Relaxed surfaces of ZrO2 (C2/m)

Miller indices refer to the conventional cell with roughly a = 13.2 Å, b = 4.0 Å, c = 7.0 Å, beta = 107.0°. A slab's termination, or an adsorbate's site, needn't be the most stable one. Unless it was free, the lattice is the bulk crystal's, which may come from another functional.

A (001) slab (16 O and 8 Zr atoms), relaxed in r2SCAN:
24
Lattice="3.9853 0 0 -1.9926 6.631 0 0 0 26.8437" pbc="T T F"
O 0 0.002 7.546
O 1.993 2.453 7.827
O 0 4.144 7.767
Zr 0 1.905 8.128
Zr 1.993 4.71 8.108
O 1.993 4.855 10.028
O 0 1.748 10.075
Zr 0 1.962 11.999
O 0 4.114 12.039
Zr 1.993 4.693 11.991
O 1.993 2.436 12.444
O 1.993 6.629 12.588
O 1.993 4.552 14.256
O 0 2.115 14.4
O 1.993 0.436 14.804
Zr 1.993 2.589 14.845
Zr 1.993 6.488 14.853
O 1.993 2.802 16.769
O 1.993 6.326 16.815
Zr 1.993 2.645 18.716
Zr 1.993 6.471 18.736
O 0 2.097 19.017
O 1.993 0.406 19.077
O 1.993 4.548 19.297

A (110) slab (24 O and 12 Zr atoms), relaxed in r2SCAN:
36
Lattice="6.9239 0 0 -1.9928 6.7704 0 0 0 25.3095" pbc="T T F"
O 1.25 4.775 7.481
O 3.135 2.526 8.017
O 5.33 0.051 8.091
Zr 3.086 4.831 8.163
O 5.112 4.172 8.336
Zr 5.047 1.942 8.646
Zr 0.008 4.741 9.046
O 0.071 2.498 9.12
O -0.217 6.722 9.266
Zr 1.956 1.842 9.548
O 2.19 4.387 9.891
O 4.075 1.711 10.325
O -0.102 4.547 11.2
O 1.82 2.144 11.66
Zr 1.908 4.556 11.959
O 2.124 6.43 12.33
Zr 3.896 1.632 12.422
O 3.798 3.883 12.397
O 5.763 2.212 12.912
Zr -1.259 4.463 12.888
O -1.479 6.435 12.98
Zr 0.729 1.539 13.35
O 0.817 3.951 13.649
O 2.739 1.548 14.11
O 5.487 4.384 14.985
O 0.447 1.708 15.418
Zr 0.681 4.253 15.761
O 0.861 6.143 16.043
O 2.567 3.598 16.189
Zr 2.629 1.354 16.264
Zr 4.514 4.154 16.664
O 4.449 1.923 16.974
Zr 6.475 1.265 17.146
O 4.232 6.044 17.218
O -0.498 3.57 17.292
O 1.388 1.32 17.828
